Relaxed structures: I41/a BaAu2O4(101) on P63/mmc TlInS2(0001)

2 cells of BaAu2O4(101) on 6 of TlInS2(0001), with [1-1-1] along [01-10]; the film is strained by +3.6% and −5.0% in the plane and +1.7% along its normal. The learned potential PET-MAD placed the film on the substrate, for up to three pairs of terminations. DFT then relaxed up to 6 Å on each side of the interface, with the rest of the substrate held and the rest of the film rigid, and the same atoms of each slab alone.

The interface (32 Au, 16 Ba, 18 In, 64 O, 36 S and 18 Tl atoms), relaxed in r2SCAN+rVV10:
184
Lattice="-5.7632 -3.3274 0 5.7632 -9.9822 0 0 0 57.6" pbc="T T F"
Tl 1.953 -12.18 7.081
Tl 0.032 -8.852 7.081
Tl -1.889 -5.525 7.081
S 0.015 -11.08 9.019
S -1.906 -7.753 9.019
S -3.827 -4.425 9.019
S 3.827 -11.098 9.057
S 1.906 -7.77 9.057
S -0.015 -4.443 9.057
In 1.94 -9.97 10.477
In 5.744 -9.991 10.478
In 3.823 -6.663 10.478
In 0.019 -6.643 10.477
In -1.902 -3.315 10.477
In 1.902 -3.336 10.478
S 1.899 -12.211 11.917
S -0.023 -8.884 11.917
S 3.858 -8.861 11.922
S -1.944 -5.557 11.917
S 1.937 -5.534 11.922
S 0.016 -2.207 11.922
Tl 0 -11.091 14.194
Tl -1.921 -7.764 14.194
Tl 1.921 -7.764 14.194
Tl -3.842 -4.436 14.194
Tl 0 -4.436 14.194
Tl -1.921 -1.109 14.194
S 0 -8.873 16.467
S 3.842 -8.873 16.467
S -1.921 -5.546 16.467
S 1.921 -5.546 16.467
S -3.842 -2.218 16.467
S 0 -2.218 16.467
In 1.921 -9.982 17.911
In 0 -6.655 17.911
In 3.842 -6.655 17.911
In -1.921 -3.327 17.911
In 1.921 -3.327 17.911
In 0 0 17.911
S 0 -11.091 19.355
S -1.921 -7.764 19.355
S 1.921 -7.764 19.355
S -3.842 -4.436 19.355
S 0 -4.436 19.355
S -1.921 -1.109 19.355
Tl 0 -8.873 21.628
Tl 3.842 -8.873 21.628
Tl -1.921 -5.546 21.628
Tl 1.921 -5.546 21.628
Tl -3.842 -2.218 21.628
Tl 0 -2.218 21.628
S 1.941 -7.771 23.844
S -0.004 -4.471 23.847
S 0 -11.004 23.932
S -1.865 -7.806 23.942
S -1.883 -1.157 23.86
S -3.888 -4.507 23.962
In 0.013 -13.243 25.297
In 3.767 -6.702 25.33
In 0.062 -6.628 25.345
In -1.958 -3.365 25.329
In 1.91 -3.402 25.331
In 1.942 -10.002 25.36
S 3.873 -8.981 26.694
S -1.842 -5.595 26.785
S 2.015 -5.47 26.806
S -0.097 -2.44 26.838
S -3.829 -2.249 26.767
S 0.276 -8.635 26.937
Au 1.663 -7.833 28.656
Tl -0.334 -4.322 28.704
Tl -0.343 -10.92 28.805
Tl -4.084 -4.396 28.929
Ba -2.155 -7.583 29.573
Ba 3.567 -10.703 29.696
O 3.123 -6.89 29.818
O -2.06 -3.377 29.755
O 0.004 -6.117 29.927
O 0.144 -13.009 30.141
O 1.079 -3.809 30.542
O 1.074 -10.549 30.742
O -2.772 -5.609 31.531
Au 0.815 -5.468 31.637
O 2.863 -8.978 31.736
O -1.128 -8.753 31.662
Au 0.877 -8.827 31.702
Au 3.748 -7.219 31.701
Au -1.845 -3.838 31.696
Au 0.986 -2.166 31.7
Au 0.89 -12.209 31.801
O -1.007 -2.055 31.826
O 0.735 -7.132 32.727
O -4.872 -3.906 32.864
O 1.5 -4.721 33.385
O 1.542 -11.38 33.498
O 4.317 -7.639 33.591
O -1.482 -4.322 33.607
Ba 4.006 -10.305 33.808
Ba -1.795 -6.989 33.752
Au 0.195 -3.587 34.45
Au 0.206 -10.228 34.46
Ba 2.144 -6.836 35.16
Ba -3.62 -3.509 35.16
O 1.847 -9.479 35.324
O -3.916 -6.151 35.324
O -1.116 -9.104 35.457
O -1.116 -2.449 35.457
O 5.255 -9.967 36.125
O -0.508 -6.639 36.125
O 1.399 -11.747 37.127
O 1.399 -5.092 37.127
Au -0.597 -11.634 37.219
Au 2.283 -9.967 37.221
Au -0.6 -8.306 37.222
Au -3.48 -6.639 37.221
Au -0.597 -4.98 37.219
Au -0.6 -1.651 37.222
O 3.172 -8.192 37.317
O -2.591 -4.864 37.317
O -0.687 -9.976 38.316
O -0.687 -3.321 38.316
O -0.087 -7.509 38.988
O -0.087 -0.854 38.988
O 2.715 -10.453 39.121
O -3.048 -7.125 39.121
Ba 2.417 -6.445 39.282
Ba -3.346 -3.118 39.282
Au 4.355 -9.706 39.99
Au -1.409 -6.378 39.99
Ba 0.525 -9.639 40.7
Ba 0.525 -2.985 40.7
O 0.229 -12.282 40.864
O 0.229 -5.627 40.864
O 3.029 -8.579 40.997
O -2.735 -5.252 40.997
O -2.126 -9.442 41.665
O -2.126 -2.787 41.665
O -0.219 -7.895 42.666
O -0.219 -1.24 42.666
Au 0.664 -12.77 42.761
Au 3.548 -11.11 42.759
Au -2.215 -7.783 42.759
Au 3.545 -7.782 42.761
Au 0.664 -6.115 42.761
Au -2.218 -4.454 42.761
O 1.554 -10.995 42.857
O 1.554 -4.34 42.857
O 3.458 -9.452 43.856
O -2.306 -6.124 43.856
O -1.705 -10.312 44.527
O -1.705 -3.657 44.527
O 1.097 -6.601 44.661
O -4.667 -3.273 44.661
Ba 0.799 -9.248 44.822
Ba 0.799 -2.593 44.822
Au -3.009 -2.494 45.512
Au 2.742 -5.863 45.553
Ba -1.077 -5.806 46.235
Ba 4.694 -9.058 46.268
O -1.371 -1.716 46.348
O -1.34 -8.523 46.435
O 1.463 -11.333 46.539
O 1.42 -4.743 46.543
O -3.674 -5.538 47.129
O 2.126 -8.832 47.219
O -1.746 -3.987 48.144
Au 2.186 -10.566 48.248
Au -3.737 -3.9 48.266
Au 2.03 -3.85 48.261
Au -0.872 -2.217 48.276
Au -1.037 -8.757 48.435
O 3.945 -7.259 48.429
Au 1.946 -7.168 48.357
O -0.059 -7.02 48.356
O 0.034 -0.441 48.35
O -3.795 -2.237 49.336
O 1.815 -5.478 49.39
O -3.078 -6.195 49.785
O 2.948 -9.77 49.944
O -0.379 -2.651 50.075
Ba -0.587 -12.055 50.29
Ba -0.764 -5.249 50.304
O -0.811 -8.853 50.428
Au 1.129 -9.158 50.474

The strained slab of I41/a BaAu2O4(101) alone (32 Au, 16 Ba and 64 O atoms), relaxed in r2SCAN+rVV10:
112
Lattice="-5.7632 -3.3274 0 5.7632 -9.9822 0 0 0 34.56" pbc="T T F"
O 3.788 -7.234 6.848
Au 1.885 -6.803 6.802
Ba 3.717 -10.64 7.035
Ba -2.218 -7.169 7.04
O -2.429 -3.315 7.201
O 0.077 -6.16 7.284
O 0.334 -13.069 7.479
O 1.163 -10.465 7.895
O 1.01 -3.719 7.952
O -0.991 -8.703 8.82
Au 4 -7.217 8.849
Au 1.005 -8.781 8.93
Au 0.943 -12.092 9.012
O 3.016 -8.947 8.976
O -2.829 -5.514 8.956
Au 0.796 -5.388 9.02
Au -1.928 -3.734 9.001
Au 0.94 -2.066 9.025
O -1.056 -1.958 9.116
O 0.811 -7.116 10.046
O -4.901 -3.746 10.141
O 1.541 -11.22 10.722
O 1.505 -4.628 10.735
O -1.46 -10.751 10.84
O -1.412 -4.249 10.896
Ba -1.744 -6.92 11.042
Ba 4.034 -10.165 11.086
Au 0.223 -10.093 11.722
Au 0.217 -3.474 11.757
Ba 2.165 -6.714 12.446
Ba -3.598 -3.387 12.446
O 1.868 -9.357 12.61
O -3.895 -6.029 12.61
O -1.095 -8.982 12.744
O -1.095 -2.327 12.744
O 5.277 -9.845 13.412
O -0.486 -6.517 13.412
O 1.42 -11.625 14.413
O 1.42 -4.97 14.413
Au -0.575 -11.512 14.506
Au 2.304 -9.845 14.508
Au -0.579 -8.184 14.508
Au -3.459 -6.517 14.508
Au -0.575 -4.858 14.506
Au -0.579 -1.529 14.508
O 3.193 -8.07 14.604
O -2.57 -4.742 14.604
O -0.666 -9.854 15.603
O -0.666 -3.199 15.603
O -0.065 -7.387 16.274
O -0.065 -0.732 16.274
O 2.736 -10.331 16.408
O -3.027 -7.003 16.408
Ba 2.439 -6.323 16.568
Ba -3.324 -2.995 16.568
Au 4.376 -9.584 17.277
Au -1.387 -6.256 17.277
Ba 0.547 -9.517 17.986
Ba 0.547 -2.862 17.986
O 0.25 -12.16 18.15
O 0.25 -5.505 18.15
O 3.05 -8.457 18.283
O -2.713 -5.13 18.283
O -2.105 -9.32 18.951
O -2.105 -2.665 18.951
Au 0.686 -12.648 20.047
Au 3.57 -10.988 20.045
O -0.198 -7.773 19.953
Au -2.194 -7.66 20.045
Au 3.566 -7.66 20.048
Au 0.686 -5.993 20.047
Au -2.197 -4.332 20.048
O -0.198 -1.118 19.953
O 1.575 -10.873 20.144
O 1.575 -4.218 20.144
O 3.479 -9.33 21.143
O -2.284 -6.002 21.143
O -1.684 -10.19 21.814
O -1.683 -3.535 21.814
O 1.118 -6.479 21.948
O -4.645 -3.151 21.948
Ba 0.821 -9.126 22.108
Ba 0.821 -2.471 22.108
Au 2.763 -5.741 22.839
Au -2.988 -2.372 22.798
Ba -1.056 -5.684 23.521
Ba 4.716 -8.936 23.554
O -1.349 -1.594 23.634
O -1.319 -8.401 23.721
O 1.485 -11.211 23.826
O 1.442 -4.621 23.83
O -3.652 -5.416 24.416
O 2.148 -8.71 24.505
O -1.724 -3.865 25.431
Au 2.207 -10.443 25.534
Au 2.051 -3.728 25.547
Au 1.967 -7.046 25.643
O -0.037 -6.897 25.643
Au -3.716 -3.777 25.552
Au -0.85 -2.095 25.562
O 0.056 -0.319 25.637
Au -1.016 -8.635 25.722
O 3.966 -7.137 25.716
O 1.99 -12.097 26.623
O 1.836 -5.356 26.676
O -3.057 -6.073 27.071
O 2.969 -9.648 27.231
O -0.357 -2.529 27.361
Ba -0.565 -11.933 27.576
Ba -0.743 -5.127 27.59
O -0.79 -8.731 27.715
Au 1.151 -9.036 27.761

The interface (32 Au, 16 Ba, 18 In, 64 O, 36 S and 18 Tl atoms), relaxed in r2SCAN+rVV10:
184
Lattice="-5.7632 -3.3274 0 5.7632 -9.9822 0 0 0 60.48" pbc="T T F"
Tl 1.953 -12.18 7.596
Tl 0.032 -8.852 7.596
Tl -1.889 -5.525 7.596
S 0.015 -11.08 9.534
S -1.906 -7.753 9.534
S -3.827 -4.425 9.534
S 3.827 -11.098 9.572
S 1.906 -7.77 9.572
S -0.015 -4.443 9.572
In 1.94 -9.97 10.992
In 5.744 -9.991 10.993
In 3.823 -6.663 10.993
In 0.019 -6.643 10.992
In -1.902 -3.315 10.992
In 1.902 -3.336 10.993
S 1.899 -12.211 12.432
S -0.023 -8.884 12.432
S 3.858 -8.861 12.437
S -1.944 -5.557 12.432
S 1.937 -5.534 12.437
S 0.016 -2.207 12.437
Tl 0 -11.091 14.71
Tl -1.921 -7.764 14.71
Tl 1.921 -7.764 14.71
Tl -3.842 -4.436 14.71
Tl 0 -4.436 14.71
Tl -1.921 -1.109 14.71
S 0 -8.873 16.982
S 3.842 -8.873 16.982
S -1.921 -5.546 16.982
S 1.921 -5.546 16.982
S -3.842 -2.218 16.982
S 0 -2.218 16.982
In 1.921 -9.982 18.426
In 0 -6.655 18.426
In 3.842 -6.655 18.426
In -1.921 -3.327 18.426
In 1.921 -3.327 18.426
In 0 0 18.426
S 0 -11.091 19.87
S -1.921 -7.764 19.87
S 1.921 -7.764 19.87
S -3.842 -4.436 19.87
S 0 -4.436 19.87
S -1.921 -1.109 19.87
Tl 0 -8.873 22.143
Tl 3.842 -8.873 22.143
Tl -1.921 -5.546 22.143
Tl 1.921 -5.546 22.143
Tl -3.842 -2.218 22.143
Tl 0 -2.218 22.143
S 1.937 -7.702 24.332
S -1.93 -1.18 24.296
S 0.021 -4.452 24.382
S -0.041 -11.13 24.481
S -1.91 -7.807 24.482
S -3.84 -4.424 24.484
In 1.889 -9.961 25.643
In 0.03 -6.655 25.841
In -1.874 -3.357 25.794
In 5.689 -10.011 25.889
In 1.931 -3.372 25.886
In 3.806 -6.697 26.057
S 3.644 -9.071 27.179
S -0.033 -2.22 27.243
S 0.035 -8.852 27.279
S -1.887 -5.611 27.335
S 1.852 -5.571 27.362
S -3.811 -2.346 27.422
O -0.626 -11.415 29.012
Tl 1.283 -10.47 29.222
Tl -1.88 -3.637 29.375
Tl 1.817 -3.487 29.593
Au -1.765 -10.039 29.876
Ba 5.162 -10.309 30.2
O 2.17 -8.91 30.427
Ba -0.128 -7.232 30.354
O -2.519 -8.468 30.856
O -3.638 -4.126 31.021
O 0.676 -11.722 31.431
O 0.685 -4.88 31.391
Au 2.165 -9.193 32.417
O 4.156 -9.236 32.438
O 0.195 -8.967 32.437
O -1.639 -5.752 32.366
Au -0.741 -10.74 32.478
Au 2.203 -5.568 32.506
Au -3.637 -5.55 32.507
Au -0.723 -3.986 32.473
Au -3.733 -2.667 32.533
O 0.124 -2.152 32.484
O 3.659 -6.438 33.568
O -2.126 -3.205 33.616
O 1.151 -5.774 34.221
O -3.455 -6.433 34.308
O 1.269 -12.315 34.355
O 2.281 -9.561 34.392
Ba -0.978 -7.399 34.502
Ba -1.021 -0.736 34.555
Au 0.822 -4.058 35.235
Au 0.834 -10.646 35.27
Ba 2.677 -7.337 35.955
Ba -3.086 -4.01 35.955
O -0.65 -11.729 36.12
O -0.65 -5.074 36.12
O 0.507 -8.975 36.253
O 0.507 -2.32 36.253
O -1.931 -8.27 36.921
O -1.931 -1.615 36.921
O 1.538 -5.82 37.922
O -4.225 -2.493 37.922
Au -0.445 -12.35 38.017
Au 2.439 -10.69 38.015
Au -0.442 -9.023 38.017
Au -3.324 -7.363 38.015
Au -0.445 -5.695 38.017
Au -0.442 -2.369 38.017
O 3.337 -8.905 38.113
O -2.427 -5.578 38.113
O 1.048 -9.783 39.112
O 1.048 -3.128 39.112
O -1.389 -9.069 39.783
O -1.389 -2.415 39.783
O 5.523 -9.64 39.917
O -0.24 -6.312 39.917
Ba 2.201 -7.379 40.077
Ba -3.562 -4.051 40.077
Au 4.056 -10.687 40.786
Au -1.707 -7.359 40.786
Ba 0.15 -10.665 41.495
Ba 0.15 -4.01 41.495
O 2.587 -11.729 41.659
O 2.587 -5.074 41.659
O 3.744 -8.975 41.793
O -2.02 -5.648 41.793
O 1.305 -8.27 42.461
O -4.458 -4.942 42.461
O -0.988 -9.147 43.462
O -0.988 -2.493 43.462
Au 2.795 -9.023 43.557
Au -0.088 -7.363 43.555
Au -2.968 -5.696 43.557
Au 2.792 -5.695 43.556
Au -2.972 -2.368 43.556
Au -0.088 -0.708 43.555
O 0.81 -12.233 43.653
O 0.81 -5.578 43.653
O 4.285 -9.783 44.652
O -1.478 -6.455 44.652
O 1.848 -9.069 45.323
O -3.915 -5.742 45.323
O 2.996 -6.312 45.457
O -2.767 -2.985 45.457
Ba -0.326 -10.706 45.617
Ba -0.326 -4.051 45.617
Au 1.509 -7.389 46.304
Au -4.225 -4.022 46.366
Ba 3.374 -10.669 47.007
Ba -2.398 -7.313 47.051
O 0.023 -8.4 47.197
O 1.068 -5.707 47.205
O 0.066 -1.663 47.301
O 1.2 -12.32 47.404
O 4.47 -8.281 48.022
O -1.349 -4.846 47.962
O 2.176 -9.178 49.035
Au 0.271 -5.401 49.019
Au 0.166 -12.413 49.147
Au 0.194 -9.074 49.08
Au 3.04 -7.355 49.069
Au 0.171 -2.533 49.129
O -1.797 -8.908 49.173
O -3.587 -5.919 49.207
Au -2.748 -4.08 49.159
O -1.822 -2.315 49.152
O 1.614 -6.392 50.101
O -4.12 -3.18 50.275
O 0.023 -4.008 50.564
O 4.868 -9.056 50.845
O 0.404 -9.954 50.869
Ba 2.87 -10.804 51.016
Ba -3.149 -7.7 51.277
Au -1.239 -10.608 51.79
O 3.484 -6.158 52.856

The strained slab of I41/a BaAu2O4(101) alone (32 Au, 16 Ba and 64 O atoms), relaxed in r2SCAN+rVV10:
112
Lattice="-5.7632 -3.3274 0 5.7632 -9.9822 0 0 0 38.4" pbc="T T F"
O 4.591 -8.56 7.112
Au 3.568 -7.484 8.236
Ba -0.312 -0.402 8.762
Ba -0.54 -7.259 9.002
O 1.92 -8.116 9.134
O 3.218 -5.703 9.147
O -3.481 -4.078 9.432
O 0.692 -4.912 9.73
O 0.705 -11.677 9.885
O 4.131 -9.154 10.833
O -1.613 -5.758 10.845
Au 2.165 -5.665 10.85
Au -0.681 -3.998 10.839
O 0.156 -2.159 10.804
Au -0.705 -10.704 10.927
Au 2.145 -8.987 10.92
Au -3.605 -5.539 10.877
O 0.161 -8.889 10.973
Au -3.705 -2.673 10.963
O 3.636 -6.447 11.972
O -2.079 -3.206 12.014
O 1.141 -5.748 12.598
O -3.491 -6.433 12.688
O 1.259 -12.349 12.773
O 2.315 -9.679 12.79
Ba -1.004 -0.768 12.947
Ba -1.025 -7.386 12.99
Au 0.803 -4.062 13.626
Au 0.831 -10.68 13.688
Ba 2.666 -7.354 14.365
Ba -3.097 -4.026 14.365
O -0.66 -11.745 14.529
O -0.66 -5.091 14.529
O 0.496 -8.992 14.662
O 0.496 -2.337 14.662
O -1.942 -8.286 15.33
O -1.942 -1.632 15.33
O 1.528 -5.837 16.332
O -4.235 -2.509 16.332
Au -0.456 -12.367 16.426
Au 2.428 -10.707 16.424
Au -0.452 -9.04 16.427
Au -3.335 -7.38 16.424
Au -0.456 -5.712 16.426
Au -0.452 -2.385 16.427
O 3.326 -8.922 16.523
O -2.437 -5.595 16.523
O 1.038 -9.799 17.521
O 1.038 -3.144 17.521
O -1.399 -9.086 18.193
O -1.399 -2.431 18.193
O 5.512 -9.657 18.326
O -0.251 -6.329 18.326
Ba 2.19 -7.395 18.487
Ba -3.573 -4.068 18.487
Au 4.046 -10.703 19.196
Au -1.718 -7.376 19.196
Ba 0.14 -10.681 19.905
Ba 0.14 -4.026 19.905
O 2.576 -11.745 20.069
O 2.576 -5.091 20.069
O 3.733 -8.992 20.202
O -2.03 -5.664 20.202
O 1.294 -8.286 20.87
O -4.469 -4.959 20.87
O -0.999 -9.164 21.871
O -0.999 -2.509 21.871
Au 2.784 -9.04 21.967
Au -0.098 -7.38 21.964
Au -2.979 -5.713 21.967
Au 2.781 -5.712 21.966
Au -2.982 -2.385 21.966
Au -0.098 -0.725 21.964
O 0.799 -12.249 22.062
O 0.799 -5.595 22.062
O 4.274 -9.799 23.061
O -1.489 -6.472 23.061
O 1.837 -9.086 23.733
O -3.926 -5.759 23.733
O 2.986 -6.329 23.866
O -2.778 -3.002 23.866
Ba -0.336 -10.723 24.027
Ba -0.336 -4.068 24.027
Au 1.499 -7.406 24.714
Au -4.236 -4.039 24.775
Ba 3.363 -10.686 25.417
Ba -2.409 -7.329 25.461
O 0.013 -8.417 25.607
O 1.057 -5.723 25.615
O 0.055 -1.679 25.711
O 1.19 -12.337 25.814
O 4.459 -8.298 26.431
O -1.36 -4.862 26.371
O 2.166 -9.195 27.444
Au 0.261 -5.418 27.429
Au 0.184 -9.091 27.49
Au 3.03 -7.372 27.478
Au 0.16 -2.55 27.539
Au 0.155 -12.43 27.557
O -1.808 -8.924 27.583
O -3.597 -5.936 27.616
Au -2.759 -4.097 27.568
O -1.832 -2.331 27.561
O 1.603 -6.409 28.511
O -4.131 -3.197 28.684
O 0.012 -4.024 28.974
O 0.394 -9.971 29.279
O 4.858 -9.073 29.255
Ba 2.859 -10.821 29.425
Ba -3.159 -7.716 29.686
Au -1.25 -10.625 30.199
O 3.473 -6.174 31.265
